Relaxed surfaces of Sr8Ti7O24 (P-1)

Miller indices refer to the conventional cell with roughly a = 3.9 Å, b = 7.8 Å, c = 31.0 Å, alpha = 93.6°, beta = 91.5°, gamma = 90.0°. A slab's termination, or an adsorbate's site, needn't be the most stable one. Unless it was free, the lattice is the bulk crystal's, which may come from another functional.

A (001) slab (48 O, 16 Sr and 14 Ti atoms), relaxed in r2SCAN+U:
78
Lattice="3.9265 0 0 -0.0052 7.7988 0 0 0 44.8478" pbc="T T F"
O 1.988 2.271 7.782
O 1.986 5.532 7.774
Sr 0.087 3.907 8.294
Sr 0.974 0.005 8.681
O 2.913 1.64 8.735
O 2.906 6.164 8.731
O 2.801 3.897 10.538
O 0.83 1.907 10.684
Ti 2.674 1.98 10.731
O 0.827 5.885 10.683
Ti 2.673 5.86 10.737
O 2.778 7.795 10.874
Sr 0.754 0.019 12.639
Sr 0.751 3.912 12.621
O 2.776 2.093 12.657
O 2.772 5.7 12.658
O 2.763 7.797 14.497
O 0.806 1.948 14.608
Ti 2.716 1.972 14.617
O 0.804 5.847 14.608
Ti 2.713 5.862 14.614
O 2.768 3.898 14.733
Sr 0.772 0.01 16.559
O 2.765 1.849 16.564
Sr 0.77 3.913 16.563
O 2.762 5.949 16.563
O 2.76 3.9 18.429
O 0.799 1.951 18.516
Ti 2.732 1.959 18.517
O 0.796 5.85 18.517
Ti 2.73 5.861 18.518
O 2.763 0.001 18.608
Sr 0.784 0.007 20.471
O 2.757 2.036 20.47
Sr 0.781 3.905 20.47
O 2.754 5.768 20.47
O 2.753 0.004 22.342
O 0.789 1.953 22.424
Ti 2.753 1.953 22.424
O 0.787 5.853 22.424
Ti 2.75 5.853 22.424
O 2.752 3.903 22.506
Sr 0.798 0.001 24.378
O 2.748 1.871 24.377
Sr 0.795 3.9 24.377
O 2.745 5.938 24.377
O 2.742 3.906 26.24
Ti 2.773 1.948 26.331
O 0.78 1.955 26.331
Ti 2.77 5.844 26.329
O 0.777 5.856 26.331
O 2.745 0.006 26.419
O 2.741 2.058 28.284
Sr 0.807 3.897 28.289
O 2.738 5.757 28.284
Sr 0.804 7.793 28.285
O 2.737 0.009 30.114
Ti 2.789 1.935 30.231
O 0.772 1.959 30.24
Ti 2.787 5.843 30.234
O 0.77 5.859 30.24
O 2.736 3.909 30.35
O 2.729 1.814 32.191
Sr 0.824 3.887 32.209
O 2.728 6.005 32.19
Sr 0.822 7.793 32.227
O 2.722 3.911 33.974
Ti 2.831 1.926 34.116
Ti 2.826 5.845 34.111
O 0.749 2 34.163
O 0.747 5.821 34.165
O 2.704 0.01 34.309
O 2.592 2.267 36.113
O 2.594 5.541 36.117
Sr 0.605 3.902 36.167
Sr 1.491 -0.001 36.553
O 3.517 1.635 37.065
O 3.514 6.174 37.074

A (010) slab (192 O, 64 Sr and 56 Ti atoms), relaxed in r2SCAN+U with the first 146 atoms held:
312
Lattice="7.8531 0 0 1.1714 31.1593 0 0 0 30.9672" pbc="T T F"
O 1.155 23.617 11.974
O 5.081 23.617 11.974
Sr 3.172 21.756 12.066
Sr 7.099 21.756 12.066
O 3.256 15.161 12.162
O 7.183 15.161 12.162
O 1.151 20.016 12.209
O 5.077 20.016 12.209
Sr 2.95 17.697 12.324
Sr 6.877 17.697 12.324
O 3.937 10.232 12.657
O 7.863 10.232 12.657
O 1.989 12.238 12.693
Ti 3.835 12.157 12.716
O 5.915 12.238 12.693
Ti 7.762 12.157 12.716
O 1.972 8.293 12.923
Ti 3.882 8.284 12.941
O 5.898 8.293 12.923
Ti 7.809 8.284 12.941
O 4.098 14.204 12.892
O 8.024 14.204 12.892
O 3.93 6.345 13.146
O 7.857 6.345 13.146
O 3.925 2.432 13.21
O 7.852 2.432 13.21
O 1.966 4.388 13.17
Ti 3.901 4.386 13.182
O 5.893 4.388 13.17
Ti 7.827 4.386 13.182
O 1.958 0.487 13.418
Ti 3.921 0.487 13.418
O 5.885 0.487 13.418
Ti 7.848 0.487 13.418
O 1.163 29.701 13.626
O 5.089 29.701 13.626
O 1.157 25.789 13.689
O 5.084 25.789 13.689
Ti 1.187 27.748 13.653
O 3.121 27.745 13.665
Ti 5.113 27.748 13.653
O 7.048 27.745 13.665
O 0.99 17.93 13.943
O 4.916 17.93 13.943
Ti 1.205 23.85 13.894
O 3.116 23.84 13.912
Ti 5.132 23.85 13.894
O 7.042 23.84 13.912
O 3.099 19.895 14.142
O 7.025 19.895 14.142
Ti 1.252 19.976 14.119
Ti 5.179 19.976 14.119
O 1.151 21.901 14.178
O 5.077 21.901 14.178
Sr 2.137 14.437 14.511
Sr 6.064 14.437 14.511
O 3.937 12.117 14.626
O 7.863 12.117 14.626
O 1.832 16.972 14.673
O 5.758 16.972 14.673
Sr 1.915 10.378 14.77
Sr 5.842 10.378 14.77
O 3.933 8.517 14.861
O 7.859 8.517 14.861
Sr 1.936 6.463 15.004
Sr 5.863 6.463 15.004
O 3.929 4.416 15.122
O 7.856 4.416 15.122
Sr 1.949 2.558 15.245
Sr 5.876 2.558 15.245
O 3.92 0.692 15.358
O 7.846 0.692 15.358
Sr 3.136 29.818 15.484
Sr 7.062 29.818 15.484
O 1.156 27.78 15.615
O 5.083 27.78 15.615
Sr 3.148 25.917 15.719
Sr 7.075 25.917 15.719
O 1.151 24.092 15.849
O 5.077 24.092 15.849
Sr 3.166 21.98 15.961
Sr 7.092 21.98 15.961
O 4.135 14.342 16.139
O 8.062 14.342 16.139
O 1.152 19.917 16.114
O 5.079 19.917 16.114
Sr 3.682 17.778 16.226
Sr 7.609 17.778 16.226
O 1.994 12.432 16.539
O 5.92 12.432 16.539
Ti 3.832 12.391 16.611
Ti 7.759 12.391 16.611
O 3.24 15.339 16.717
O 7.166 15.339 16.717
O 3.931 6.571 16.839
O 7.858 6.571 16.839
O 1.972 8.525 16.816
Ti 3.881 8.521 16.842
O 5.899 8.525 16.816
Ti 7.807 8.521 16.842
O 3.947 10.479 16.834
O 7.873 10.479 16.834
O 1.965 4.629 17.063
Ti 3.898 4.63 17.071
O 5.891 4.629 17.063
Ti 7.824 4.63 17.071
O 1.955 0.731 17.309
Ti 3.919 0.731 17.309
O 5.882 0.731 17.309
Ti 7.845 0.731 17.309
O 3.923 2.685 17.27
O 7.849 2.685 17.27
O 1.159 29.936 17.349
O 5.086 29.936 17.349
Ti 1.185 27.99 17.547
Ti 5.111 27.99 17.547
O 3.117 27.992 17.555
O 7.044 27.992 17.555
O 1.135 22.141 17.785
O 5.062 22.141 17.785
Ti 1.202 24.099 17.777
O 3.11 24.095 17.803
Ti 5.128 24.099 17.777
O 7.036 24.095 17.803
O 1.151 26.05 17.779
O 5.078 26.05 17.779
O 1.843 17.282 17.901
O 5.769 17.282 17.901
Ti 1.25 20.23 18.007
Ti 5.177 20.23 18.007
O 3.089 20.189 18.08
O 7.015 20.189 18.08
Sr 1.4 14.843 18.393
Sr 5.327 14.843 18.393
O 3.93 12.703 18.504
O 7.856 12.703 18.504
O 0.947 18.279 18.479
O 4.874 18.279 18.479
Sr 1.917 10.641 18.658
Sr 5.843 10.641 18.658
O 3.932 8.529 18.77
O 7.858 8.529 18.77
Sr 1.934 6.704 18.9
Sr 5.86 6.704 18.9
O 3.926 4.84 19.003
O 7.852 4.84 19.003
O 1.356 27.155 7.833
O 4.925 27.156 7.833
Sr 3.155 29.12 7.899
O 1.131 23.506 8.04
O 5.124 23.483 8.043
Sr 3.145 25.406 8.139
Sr 7.075 25.481 8.08
O 1.194 19.395 8.35
O 5.055 19.457 8.344
O 4.165 13.768 8.351
O 8.098 13.763 8.35
Sr 3.182 21.512 8.372
Sr 7.084 21.568 8.355
Sr 7.62 17.331 8.647
Sr 3.666 17.361 8.638
O 1.998 11.91 8.784
O 5.923 11.911 8.783
Ti 3.784 11.948 8.904
Ti 7.71 11.945 8.904
O 3.404 14.879 8.907
O 7.337 14.868 8.916
O 2.007 8.014 9.045
O 5.934 8.019 9.046
O 3.957 9.961 9.015
O 7.885 9.961 9.012
O 3.969 6.052 9.081
O 7.888 6.051 9.084
Ti 3.846 8.081 9.14
Ti 7.773 8.081 9.139
O 2.014 0.14 9.178
O 2.006 4.116 9.296
O 5.936 4.098 9.287
Ti 3.86 4.227 9.361
Ti 7.792 4.225 9.36
O 1.235 29.472 9.443
O 3.942 2.165 9.461
O 7.901 2.157 9.452
O 5.09 29.46 9.452
O 5.913 0.231 9.593
Ti 3.898 0.319 9.616
Ti 7.796 0.314 9.622
Ti 1.145 27.556 9.606
Ti 5.146 27.556 9.609
O 7.072 27.383 9.758
O 3.142 27.511 9.838
Ti 1.181 23.64 9.932
Ti 5.12 23.641 9.938
O 1.816 16.774 10.021
O 5.731 16.786 9.992
O 1.148 21.615 9.999
O 5.115 21.622 10.024
O 3.134 23.53 9.98
O 7.062 23.578 10.003
O 1.197 25.523 9.971
O 5.087 25.52 9.967
Ti 1.247 19.741 10.182
Ti 5.18 19.745 10.186
O 7.047 19.63 10.264
O 3.12 19.664 10.293
Sr 1.514 14.289 10.49
Sr 5.432 14.301 10.487
O 3.906 12.224 10.717
O 7.833 12.218 10.717
O 0.976 17.742 10.721
O 4.898 17.747 10.709
Sr 1.905 10.157 10.782
Sr 5.832 10.158 10.783
Sr 1.926 6.233 11.002
Sr 5.853 6.232 10.999
O 3.935 8.04 10.967
O 7.862 8.041 10.967
Sr 5.868 2.366 11.246
O 3.94 4.337 11.199
O 7.86 4.332 11.198
Sr 1.941 2.357 11.271
O 0.106 0.274 11.432
O 3.815 0.277 11.431
Sr 7.055 29.48 11.512
Sr 3.132 29.465 11.589
O 1.141 27.742 11.724
O 5.121 27.736 11.724
Sr 3.151 25.705 11.824
Sr 7.078 25.692 11.838
Sr 1.945 2.777 19.121
Sr 5.871 2.767 19.135
O 3.887 0.739 19.25
O 7.868 0.732 19.251
Sr 3.136 30.156 19.442
Sr 7.059 30.174 19.366
O 5.194 28.196 19.547
O 8.897 28.198 19.543
Sr 3.148 26.115 19.711
Sr 7.074 26.126 19.685
O 1.141 24.118 19.775
O 5.062 24.112 19.775
O 3.245 15.656 19.895
O 7.175 15.656 19.894
Sr 3.152 22.244 19.937
Sr 7.08 22.243 19.934
O 1.132 20.522 19.997
O 5.059 20.524 19.997
Sr 2.994 18.196 20.202
Sr 6.92 18.196 20.202
O 3.933 10.749 20.498
O 7.841 10.749 20.498
Ti 3.875 12.637 20.549
Ti 7.8 12.637 20.548
O 1.975 12.75 20.494
O 5.902 12.762 20.495
O 1.955 8.827 20.738
O 5.882 8.799 20.737
O 4.071 14.73 20.67
O 7.999 14.729 20.67
Ti 3.9 8.751 20.801
Ti 7.832 8.751 20.801
O 3.897 6.857 20.931
O 7.857 6.857 20.933
O 3.919 2.946 21.007
O 7.82 2.943 21.008
Ti 3.901 4.829 21.019
Ti 7.841 4.828 21.019
O 1.95 4.89 20.968
O 5.877 4.929 20.978
O 5.868 0.954 21.13
O 1.939 1.075 21.214
Ti 1.221 28.163 21.347
Ti 3.866 0.914 21.353
Ti 7.866 0.913 21.357
O 3.088 28.229 21.383
Ti 5.121 28.159 21.357
O 1.097 26.297 21.513
O 5.055 26.289 21.504
O 8.936 30.144 21.529
O 5.088 30.16 21.52
Ti 1.219 24.27 21.604
Ti 5.151 24.267 21.602
O 6.987 24.345 21.673
O 3.057 24.364 21.681
Ti 1.209 20.467 21.815
Ti 5.135 20.468 21.815
O 6.982 28.314 21.809
O 3.026 20.395 21.933
O 6.953 20.4 21.934
O 1.093 22.415 21.931
O 5.01 22.414 21.934
Sr 2.101 14.935 22.04
Sr 6.028 14.936 22.039
O 1.628 17.257 22.043
O 5.556 17.256 22.043
O 0.919 18.512 21.96
O 4.848 18.512 21.958
Sr 1.928 10.855 22.384
Sr 5.855 10.852 22.381
O 3.935 12.705 22.423
O 7.864 12.706 22.423
Sr 1.944 6.871 22.611
Sr 5.869 6.897 22.599
O 3.927 9.001 22.671
O 7.843 9.003 22.671
Sr 5.869 3.06 22.822
Sr 1.943 2.984 22.879
O 3.896 4.989 22.921
O 7.864 4.984 22.921
O 4.086 1.309 23.133
O 7.653 1.306 23.134
Sr 7.024 30.512 23.072

A (100) slab (144 O, 48 Sr and 42 Ti atoms), relaxed in r2SCAN+U with the first 106 atoms held:
234
Lattice="7.7988 0 0 -1.9453 31.1205 0 0 0 28.6551" pbc="T T F"
Sr 0.013 17.047 12.024
O 5.86 19.133 11.953
O 1.912 19.179 11.962
Sr 0.018 21.12 11.955
Sr 3.915 21.1 11.959
O 1.944 23.093 12.088
O 5.843 23.082 12.085
Sr 0.008 25.038 12.124
Sr 3.91 25.041 12.124
O 1.948 26.995 12.228
O 5.847 26.992 12.227
Sr 0.004 28.947 12.285
Sr 3.902 28.946 12.284
Sr 1.944 1.731 12.447
Sr 5.841 1.729 12.447
O 1.95 30.899 12.366
O 5.85 30.899 12.366
O -0.001 3.684 12.505
O 3.898 3.681 12.503
Sr 1.935 5.635 12.607
Sr 5.838 5.639 12.607
O 0.002 7.595 12.647
O 3.901 7.583 12.643
Sr 5.832 13.629 12.707
Sr 1.931 9.576 12.773
Sr 5.828 9.556 12.776
O -0.015 11.544 12.778
O 3.934 11.498 12.769
O 5.512 16.136 13.108
O 2.271 16.244 13.098
Sr 1.932 13.764 13.447
Ti 5.877 19.145 13.801
Ti 1.98 19.155 13.801
O 3.889 18.958 13.892
O -0.018 19.3 13.91
O 6.18 17.105 13.987
O 1.631 17.169 14.029
O 2.083 21.071 13.988
O 5.698 21.057 13.975
O -0.008 22.906 14.042
Ti 1.969 23.027 13.995
Ti 5.86 23.02 13.994
O 3.894 23.138 14.052
O 1.844 24.97 14.119
O 5.943 24.965 14.116
O 3.896 26.831 14.185
Ti 1.955 26.921 14.159
Ti 5.857 26.923 14.16
O -0.004 27.012 14.193
O 2.032 28.873 14.258
O 5.762 28.872 14.258
O -0.001 30.741 14.324
Ti 1.949 30.825 14.328
Ti 5.848 30.825 14.328
O 3.899 30.908 14.331
O 0.081 1.657 14.398
O 3.811 1.656 14.397
O 5.847 3.517 14.462
Ti -0.014 3.606 14.495
Ti 3.888 3.607 14.496
O 1.947 3.697 14.47
O -0.1 5.563 14.539
O 3.999 5.558 14.536
O 1.949 7.391 14.603
O 5.851 7.623 14.613
O 4.212 13.36 14.626
Ti -0.017 7.508 14.661
Ti 3.874 7.502 14.66
O 0.146 9.471 14.681
O 3.76 9.458 14.667
O 5.861 11.228 14.745
O -0.337 13.424 14.668
O 1.954 11.571 14.763
Ti -0.034 11.384 14.854
Ti 3.863 11.373 14.854
Sr 3.911 16.765 15.208
O 0.331 14.392 15.547
O 3.572 14.285 15.557
Sr 0.011 16.899 15.948
O 1.909 19.031 15.886
O 5.858 18.985 15.877
Sr 0.015 20.972 15.879
Sr 3.912 20.952 15.883
O 1.942 22.945 16.012
O 5.841 22.934 16.008
Sr 0.005 24.89 16.048
Sr 3.908 24.893 16.048
O 1.946 26.847 16.152
O 5.844 26.844 16.15
Sr 0.002 28.799 16.208
Sr 3.899 28.798 16.208
O 1.948 30.751 16.289
O 5.847 30.751 16.289
Sr 1.941 1.583 16.371
Sr 5.839 1.581 16.37
O -0.004 3.536 16.428
O 3.895 3.533 16.427
Sr 1.933 5.487 16.531
Sr 5.835 5.491 16.531
O 0 7.447 16.571
O 3.899 7.435 16.567
Sr 5.83 13.481 16.631
Sr 1.928 9.428 16.696
Sr 5.825 9.408 16.7
O 3.931 11.35 16.693
O -0.017 11.396 16.702
O 1.493 15.742 7.98
Sr -0.048 17.65 8.039
O 1.79 19.512 8.02
O 6.024 19.541 8.022
O 5.848 23.268 8.149
Sr 3.993 21.133 8.219
O 1.947 23.296 8.154
Sr -0.028 21.316 8.268
O 1.949 27.168 8.299
O 5.853 27.164 8.296
Sr -0.007 25.136 8.418
Sr 3.923 25.127 8.402
O 1.953 31.018 8.434
O 5.851 31.018 8.434
Sr 0 29.006 8.555
Sr 3.907 29.001 8.556
O 2.454 16.467 8.737
Sr 1.949 1.608 8.784
Sr 5.851 1.605 8.782
Sr 1.924 14.121 9.786
Ti 1.955 19.324 9.822
O 1.74 17.198 9.859
O 6.095 17.343 9.859
Ti 5.859 19.119 9.86
O 3.891 19.244 9.959
O 0.047 19.378 10.021
Ti 1.974 23.152 10.038
O 2.042 21.242 10.055
O 5.796 21.253 10.083
Ti 5.844 23.102 10.066
O 0.011 23.162 10.102
O 3.901 23.254 10.106
O 1.928 25.134 10.181
O 5.882 25.138 10.18
Ti 1.953 27.03 10.21
Ti 5.856 27.019 10.217
O 0.004 27.102 10.248
O 3.902 27.067 10.243
O 0.008 1.832 10.307
O 3.897 1.831 10.306
O 5.853 3.633 10.31
O 1.953 3.656 10.31
O 1.965 29.027 10.328
O 5.843 29.028 10.328
O 0.004 30.944 10.421
Ti 1.954 30.919 10.404
Ti 5.852 30.917 10.407
O 3.903 30.955 10.423
O -0.011 5.656 10.643
O 3.938 5.654 10.634
O 4.208 13.476 10.603
Ti -0.005 3.861 10.7
Ti 3.899 3.859 10.699
O 1.972 7.558 10.691
O 5.877 7.664 10.691
O 1.947 11.78 10.688
O -0.331 13.514 10.691
O 0.112 9.598 10.816
O 3.811 9.594 10.789
O 5.858 11.428 10.782
Ti -0.043 7.719 10.857
Ti 3.838 7.709 10.852
Ti -0.031 11.497 11.011
Ti 3.915 11.489 10.999
Sr 3.964 17.073 11.44
O 3.58 14.455 11.526
O 0.344 14.48 11.597
O 5.49 16.033 16.965
O 2.273 16.077 17.05
Sr 1.832 13.472 17.391
Ti 1.954 19.076 17.696
Ti 5.89 19.079 17.685
O 2.015 20.893 17.838
O 5.709 20.893 17.798
Ti 5.903 22.933 17.846
O 6.17 16.976 17.891
O -0.031 19.071 17.885
O -0.05 22.777 17.937
Ti 2.013 22.941 17.851
O 3.854 22.887 17.936
O 1.618 17.024 17.992
O 3.878 18.726 17.974
O 1.872 24.79 17.985
O 5.83 24.784 17.97
Ti 2.005 26.807 18
Ti 5.908 26.812 17.999
O -0.049 26.739 18.062
O 3.85 26.711 18.065
O 1.907 28.668 18.131
O 5.794 28.668 18.127
O -0.044 30.587 18.18
O 3.856 30.594 18.179
Ti -1.885 30.683 18.154
Ti 2.015 30.676 18.154
O -0.034 1.398 18.299
O 3.856 1.393 18.308
O 1.932 3.504 18.342
O 5.828 3.483 18.343
O -0.043 5.445 18.401
O 3.898 5.431 18.405
O 1.936 7.342 18.539
O 5.824 7.411 18.541
O 0.032 9.307 18.527
Ti -0.021 3.344 18.629
Ti 3.879 3.329 18.639
O 3.798 9.304 18.561
O 5.785 11.172 18.616
Ti -0.011 7.32 18.657
Ti 3.871 7.268 18.682
O 1.948 11.298 18.701
O -0.252 13.157 18.767
O 4.1 13.348 18.768
Sr 3.927 16.376 18.836
Ti 3.89 11.137 18.885
Ti -0.015 11.322 18.866
O 3.369 14.084 19.868
Sr 1.921 5.232 20.278
Sr 5.837 5.22 20.27
O -0.018 3.698 20.355
O 3.88 3.698 20.359
Sr 5.866 9.142 20.407
Sr 1.865 9.237 20.414
O 0 7.34 20.52
O 3.873 7.312 20.523
Sr 5.886 12.872 20.604
O 4.324 14.797 20.649
O -0.205 10.981 20.662
O 4.08 11.007 20.665

A (12-2) slab (192 O, 64 Sr and 56 Ti atoms), relaxed in r2SCAN+U with the first 144 atoms held:
312
Lattice="11.0713 0 0 4.9579 31.2757 0 0 0 28.9301" pbc="T T F"
O 10.958 10.28 11.938
Sr 4.82 17.809 11.948
Sr 7.863 14.566 11.978
Sr 2.688 10.321 12.066
O 5.614 10.317 12.146
Sr 8.228 10.341 12.063
O 9.073 27.744 12.144
O 6.305 27.834 12.135
O 11.841 27.831 12.134
O 14.608 27.924 12.125
O 5.262 15.304 12.228
O 13.351 17.963 12.156
Ti 5.462 8.357 12.279
Ti 10.992 8.35 12.273
O 5.437 6.41 12.393
Sr 2.71 6.421 12.475
Sr 8.243 6.418 12.473
O 11.115 6.42 12.532
O 9.067 24.07 12.539
O 14.602 23.838 12.561
O 11.835 23.94 12.552
O 6.297 23.952 12.553
Ti 5.477 4.473 12.683
Ti 11.014 4.474 12.685
O 10.978 2.523 12.821
Sr 2.721 2.53 12.885
O 5.561 2.537 12.94
Sr 8.258 2.532 12.886
O 3.521 20.25 12.941
O 9.066 19.91 12.979
O 11.834 20.013 12.996
O 6.259 20.057 12.961
Ti 5.497 0.588 13.09
Ti 11.033 0.588 13.09
O 12.431 12.202 13.239
O 4.118 12.439 13.184
O 9.694 12.395 13.219
O 6.887 12.542 13.2
O 10.392 29.915 13.24
Sr 7.694 29.92 13.294
Sr 13.231 29.922 13.295
O 4.975 29.929 13.359
Ti 4.939 27.978 13.495
Ti 10.476 27.98 13.497
O 6.885 8.382 13.641
O 4.118 8.512 13.628
O 9.656 8.5 13.627
O 12.421 8.614 13.619
O 4.837 26.032 13.648
Sr 7.709 26.034 13.706
Sr 13.243 26.031 13.705
O 10.516 26.042 13.787
Ti 4.961 24.102 13.907
Ti 10.491 24.095 13.901
O 4.112 4.621 14.046
O 9.648 4.618 14.045
O 6.879 4.708 14.036
O 2.602 14.489 14.023
O 10.69 17.148 13.952
O 10.338 22.135 14.034
O 1.345 4.528 14.055
Sr 7.725 22.111 14.117
Sr 13.265 22.131 14.114
Sr 11.133 14.643 14.232
Sr 8.09 17.886 14.201
O 4.994 22.172 14.242
Ti 5.003 20.245 14.294
Ti 10.537 20.235 14.293
O 5.628 17.304 14.395
O 4.104 0.735 14.465
O 6.872 0.652 14.473
O 9.639 0.735 14.465
O 1.336 0.818 14.457
O 8.623 14.47 14.461
O 7.538 15.443 14.535
O 4.542 18.276 14.469
Ti 2.629 12.511 14.637
Ti 8.162 12.501 14.637
O 8.171 10.574 14.688
Sr 5.076 14.86 14.729
Sr 13.104 18.103 14.699
Sr 5.441 10.635 14.813
Sr 10.972 10.615 14.816
O 2.827 10.611 14.897
O 10.564 18.257 14.907
O 6.286 28.038 14.894
O 9.054 28.125 14.884
O 14.589 28.128 14.886
O 11.821 28.218 14.875
Ti 8.205 8.644 15.023
Ti 2.675 8.651 15.029
O 2.475 15.598 14.978
O 2.65 6.704 15.143
Sr 5.456 6.712 15.224
Sr 10.994 6.715 15.226
O 8.328 6.714 15.282
O 11.815 24.132 15.311
O 9.048 24.234 15.302
O 14.581 24.246 15.303
O 6.28 24.364 15.289
Ti 2.69 4.767 15.433
Ti 8.227 4.768 15.435
Sr 5.471 2.826 15.636
O 8.191 2.818 15.571
Sr 11.006 2.824 15.635
O 2.774 2.831 15.691
O 6.279 20.204 15.73
O 9.047 20.308 15.746
O 3.472 20.351 15.712
O 11.806 20.544 15.691
Ti 2.71 0.882 15.84
Ti 8.246 0.882 15.84
O 12.403 12.733 15.934
O 9.644 12.496 15.989
O 6.907 12.689 15.969
O 4.1 12.836 15.951
Sr 4.907 30.215 16.044
O 7.605 30.209 15.99
Sr 10.444 30.216 16.045
O 13.259 30.223 16.109
Ti 7.689 28.274 16.247
Ti 13.223 28.272 16.245
O 4.098 8.677 16.391
O 6.869 8.794 16.377
O 12.402 8.806 16.379
O 9.634 8.908 16.369
O 13.122 26.326 16.398
Sr 4.922 26.328 16.457
O 7.729 26.336 16.537
Sr 10.456 26.325 16.455
O 7.903 17.442 16.702
Ti 7.704 24.389 16.651
Ti 13.245 24.396 16.658
O 9.629 4.822 16.805
O 1.325 4.916 16.796
O 6.861 4.912 16.795
O 4.092 5.002 16.786
O 10.886 14.783 16.774
O 7.551 22.43 16.784
Sr 4.938 22.405 16.867
Sr 10.478 22.425 16.864
Sr 8.346 14.938 16.982
Sr 5.303 18.18 16.952
O 13.278 22.466 16.992
O 3.365 13.124 7.816
O 8.924 13.219 7.886
O 6.583 11.725 8.042
O 11.982 11.831 8.103
O 6.628 7.928 8.462
O 12.129 7.897 8.46
O 6.652 3.985 8.849
O 1.119 4.057 8.835
Sr 5.47 13.699 8.794
O 2.77 13.904 8.922
O 8.149 13.93 8.928
Ti 2.409 11.87 8.991
Ti 8.024 11.91 9.044
O 2.847 9.937 9.111
Sr 10.903 13.875 9.101
O 8.445 9.943 9.228
O 1.124 0.153 9.254
Sr 5.402 10.005 9.285
Sr 10.939 9.995 9.333
Ti 2.464 8.068 9.479
Ti 8.018 8.091 9.508
O 8.405 6.045 9.568
O 2.934 6.081 9.58
O 9.454 27.515 9.635
O 14.948 27.563 9.618
O 8.465 1.932 9.728
Sr 10.986 6.115 9.728
Sr 5.443 6.156 9.741
Ti 2.511 4.209 9.887
Ti 8.054 4.233 9.865
O 2.923 2.2 9.96
O 3.897 23.648 10.047
O 9.447 23.692 10.048
Sr 11.065 2.262 10.057
O 13.052 29.652 10.134
Ti 2.523 0.312 10.302
Sr 5.447 2.338 10.255
Ti 8.346 0.24 10.445
O 4.298 12.016 10.37
O 9.82 12.129 10.373
O 9.54 19.728 10.446
O 7.734 29.56 10.417
O 3.773 19.678 10.452
Sr 5.135 29.509 10.547
O 7.014 12.104 10.618
O 12.592 12.088 10.638
O 7.523 25.702 10.694
Ti 8.038 27.612 10.656
Ti 13.56 27.635 10.662
Sr 10.473 29.528 10.703
O 9.832 8.08 10.761
O 4.309 8.238 10.752
O 13.162 25.741 10.8
O 1.528 8.198 11.024
O 7.066 8.201 11.037
Sr 5.054 25.701 11.024
Sr 10.624 25.717 11.039
O 9.82 4.228 11.096
O 13.052 21.849 11.133
Ti 13.573 23.736 11.082
Ti 8.043 23.806 11.07
O 4.314 4.25 11.151
O 5.434 14.254 11.216
O 13.454 16.823 11.219
O 7.651 21.84 11.202
O 7.079 4.249 11.407
O 1.527 4.331 11.412
O 10.3 15.202 11.389
Ti 8.119 19.912 11.447
Sr 5.096 21.803 11.414
Sr 10.589 21.855 11.403
O 9.811 0.238 11.496
O 4.353 0.386 11.459
Sr 2.889 14.227 11.531
Sr 10.824 17.66 11.538
O 7.331 18.135 11.469
O 7.024 0.477 11.633
O 11.39 14.234 11.627
Ti 13.542 19.959 11.56
O 8.355 17.105 11.682
O 1.509 0.486 11.817
Ti 5.451 12.186 11.844
Ti 10.958 12.182 11.847
O 4.174 0.998 17.023
O 9.761 1.146 17.065
Ti 7.71 20.58 17.126
Ti 13.279 20.578 17.117
O 6.97 1.028 17.166
O 4.81 15.629 17.22
O 1.439 1.026 17.289
O 12.844 18.516 17.309
Ti 10.685 12.756 17.398
Sr 13.401 15.084 17.409
Sr 10.275 18.535 17.428
O 6.097 28.344 17.434
O 11.63 28.302 17.445
Ti 5.03 12.82 17.506
O 5.833 14.601 17.459
O 2.866 17.535 17.454
Sr 2.572 10.844 17.57
Sr 8.067 10.9 17.553
O 5.513 10.93 17.737
O 10.791 15.935 17.699
O 7.724 18.483 17.722
O 8.839 28.447 17.716
O 14.411 28.393 17.707
O 11.181 10.91 17.808
Sr 2.531 6.952 17.948
Ti 5.125 8.891 17.889
Ti 10.648 8.941 17.882
O 6.103 24.532 17.872
O 11.638 24.52 17.879
Sr 8.142 6.928 17.973
O 11.072 7.061 18.127
O 8.865 24.458 18.126
O 14.405 24.624 18.121
O 5.668 7.092 18.235
Ti 10.685 4.971 18.279
Ti 5.133 5.07 18.281
O 6.156 20.636 18.309
O 11.651 20.649 18.284
Sr 2.718 3.051 18.387
O 5.443 3.244 18.413
O 11.247 3.183 18.548
O 3.596 13.02 18.481
O 9.369 13.068 18.477
O 3.358 20.614 18.55
Ti 10.814 1.177 18.563
O 8.877 20.731 18.556
Sr 8.011 2.972 18.692
O 10.329 30.397 18.768
O 4.895 30.499 18.785
Sr 7.719 30.547 18.752
Ti 5.31 1.171 18.853
O 3.706 9.046 18.886
O 9.232 9.094 18.881
Ti 5.169 28.582 18.984
Ti 10.685 28.557 18.981
Sr 13.051 30.723 19.081
Sr 7.737 26.631 19.173
Sr 13.295 26.676 19.185
O 9.3 5.137 19.324
O 3.728 5.256 19.299
O 4.744 26.642 19.346
O 10.224 26.596 19.325
Ti 5.172 24.722 19.422
Ti 10.731 24.716 19.445
Sr 13.32 22.79 19.619
O 3.738 1.275 19.691
O 4.727 22.804 19.715
Sr 7.789 22.785 19.681
O 9.59 1.338 19.753
O 10.329 22.8 19.831
O 6.717 1.299 19.889
Sr 13.352 18.891 19.857
Ti 5.156 20.886 19.908
O 4.996 18.848 20.039
O 10.39 18.855 20.017
Ti 10.771 20.902 19.95
O 6.574 28.677 20.008
O 12.074 28.656 20.042
Sr 7.694 19.054 20.158
O 6.579 24.813 20.448
O 12.151 24.844 20.442
O 12.281 20.916 20.817
O 6.614 21.034 20.885
O 4.24 19.598 21.066
O 9.804 19.653 21.115
